Relaxed crystal structures

CaPb2Sn (P4/mmm), relaxed in r2SCAN:
{"group": "P4/mmm", "cell": {"a": 4.869, "c": 4.846}, "sites": [["Ca", "1a", 0, 0, 0], ["Sn", "1c", 0.5, 0.5, 0], ["Pb", "2e", 0, 0.5, 0.5]]}

CaSn2Bi (P4/mmm), relaxed in PBE:
{"group": "P4/mmm", "cell": {"a": 4.757, "c": 5.094}, "sites": [["Ca", "1a", 0, 0, 0], ["Bi", "1c", 0.5, 0.5, 0], ["Sn", "2e", 0, 0.5, 0.5]]}

CaPtSn (F-43m), relaxed in r2SCAN:
{"group": "F-43m", "cell": {"a": 6.639}, "sites": [["Ca", "4a", 0, 0, 0], ["Sn", "4b", 0.5, 0.5, 0.5], ["Pt", "4c", 0.25, 0.25, 0.25]]}

CaInSn2 (P4/mmm), relaxed in PBE:
{"group": "P4/mmm", "cell": {"a": 4.805, "c": 4.686}, "sites": [["Ca", "1a", 0, 0, 0], ["In", "1c", 0.5, 0.5, 0], ["Sn", "2e", 0, 0.5, 0.5]]}

CaPb3Sn (Cmmm), relaxed in r2SCAN:
{"group": "Cmmm", "cell": {"a": 4.867, "b": 25.286, "c": 4.786}, "sites": [["Pb", "2a", 0, 0, 0], ["Pb", "2c", 0.5, 0, 0.5], ["Ca", "4j", 0, 0.0935, 0.5], ["Sn", "4i", 0, 0.3994, 0], ["Pb", "4i", 0, 0.1962, 0], ["Pb", "4j", 0, 0.3054, 0.5]]}
